Relaxed crystal structures

Tb3As2S (Immm), relaxed in r2SCAN:
{"group": "Immm", "cell": {"a": 4.066, "b": 5.741, "c": 12.166}, "sites": [["Tb", "2a", 0, 0, 0], ["Tb", "4i", 0, 0, 0.3331], ["As", "4j", 0.5, 0, 0.1667], ["S", "2d", 0.5, 0, 0.5]]}

Tb3S4 (I-43d), relaxed in r2SCAN:
{"group": "I-43d", "cell": {"a": 8.325}, "sites": [["Tb", "12a", 0.375, 0, 0.25], ["S", "16c", 0.0713, 0.0713, 0.0713]]}

CaTb2S4 (I-42d), no spin, relaxed in r2SCAN:
{"group": "I-42d", "cell": {"a": 8.386, "c": 8.404}, "sites": [["Ca", "4a", 0, 0, 0], ["Tb", "8d", 0.3721, 0.25, 0.125], ["S", "16e", 0.0717, 0.321, 0.9402]]}

TbZrS2 (R-3m), relaxed in r2SCAN:
{"group": "R-3m", "cell": {"a": 3.814, "c": 18.511}, "sites": [["Tb", "3a", 0, 0, 0], ["Zr", "3b", 0, 0, 0.5], ["S", "6c", 0, 0, 0.2458]]}

TbScS2 (R-3m), relaxed in r2SCAN:
{"group": "R-3m", "cell": {"a": 3.796, "c": 18.692}, "sites": [["Tb", "3a", 0, 0, 0], ["Sc", "3b", 0, 0, 0.5], ["S", "6c", 0, 0, 0.2441]]}

TbSc4S5 (R-3m), relaxed in r2SCAN:
{"group": "R-3m", "cell": {"a": 3.725, "c": 45.848}, "sites": [["Tb", "3a", 0, 0, 0], ["Sc", "6c", 0, 0, 0.1991], ["Sc", "6c", 0, 0, 0.4024], ["S", "6c", 0, 0, 0.1018], ["S", "6c", 0, 0, 0.2961], ["S", "3b", 0, 0, 0.5]]}

TbMo6As2S6 (R-3), relaxed in r2SCAN:
{"group": "R-3", "cell": {"a": 9.015, "c": 11.922}, "sites": [["Tb", "3a", 0, 0, 0], ["Mo", "18f", 0.0173, 0.176, 0.4053], ["S", "18f", 0.3378, 0.2962, 0.4194], ["As", "6c", 0, 0, 0.238]]}

NaMo6S8 (R-3), no spin, relaxed in r2SCAN:
{"group": "R-3", "cell": {"a": 9.252, "c": 11.276}, "sites": [["Na", "3a", 0, 0, 0], ["Mo", "18f", 0.0127, 0.1728, 0.3968], ["S", "18f", 0.3179, 0.291, 0.418], ["S", "6c", 0, 0, 0.2339]]}

La2TbS4 (I-42d), relaxed in r2SCAN:
{"group": "I-42d", "cell": {"a": 8.57, "c": 8.715}, "sites": [["Tb", "4a", 0, 0, 0], ["La", "8d", 0.377, 0.25, 0.125], ["S", "16e", 0.0721, 0.3177, 0.9541]]}

TbSc4S5 (I4/m), relaxed in PBEsol:
{"group": "I4/m", "cell": {"a": 8.242, "c": 5.243}, "sites": [["Tb", "2a", 0, 0, 0], ["Sc", "8h", 0.2007, 0.3958, 0], ["S", "2b", 0, 0, 0.5], ["S", "8h", 0.3101, 0.1024, 0]]}

TbSc4S5 (I4/m), relaxed in r2SCAN:
{"group": "I4/m", "cell": {"a": 8.341, "c": 5.304}, "sites": [["Tb", "2a", 0, 0, 0], ["Sc", "8h", 0.1999, 0.3968, 0], ["S", "2b", 0, 0, 0.5], ["S", "8h", 0.3093, 0.103, 0]]}

TbSc4S5 (P63/mmc), relaxed in r2SCAN:
{"group": "P6_3/mmc", "cell": {"a": 3.686, "c": 31.649}, "sites": [["Tb", "2a", 0, 0, 0], ["S", "4f", "1/3", "2/3", 0.0547], ["Sc", "4f", "2/3", "1/3", 0.1], ["S", "4e", 0, 0, 0.1514], ["Sc", "4f", "2/3", "1/3", 0.2005], ["S", "2c", "1/3", "2/3", 0.25]]}

TbSc4S5 (R-3m), relaxed in r2SCAN:
{"group": "R-3m", "cell": {"a": 3.683, "c": 47.185}, "sites": [["Tb", "3a", 0, 0, 0], ["Sc", "6c", 0, 0, 0.197], ["Sc", "6c", 0, 0, 0.2659], ["S", "6c", 0, 0, 0.1016], ["S", "6c", 0, 0, 0.37], ["S", "3b", 0, 0, 0.5]]}

TbSc4S5 (C2/m), relaxed in r2SCAN:
{"group": "C2/m", "cell": {"a": 12.382, "b": 3.732, "c": 9.154, "beta": 119.53}, "sites": [["Tb", "2a", 0, 0, 0], ["Sc", "4i", 0.2036, 0, 0.7955], ["Sc", "4i", 0.3995, 0, 0.602], ["S", "2c", 0, 0, 0.5], ["S", "4i", 0.2039, 0, 0.3095], ["S", "4i", 0.6069, 0, 0.8933]]}
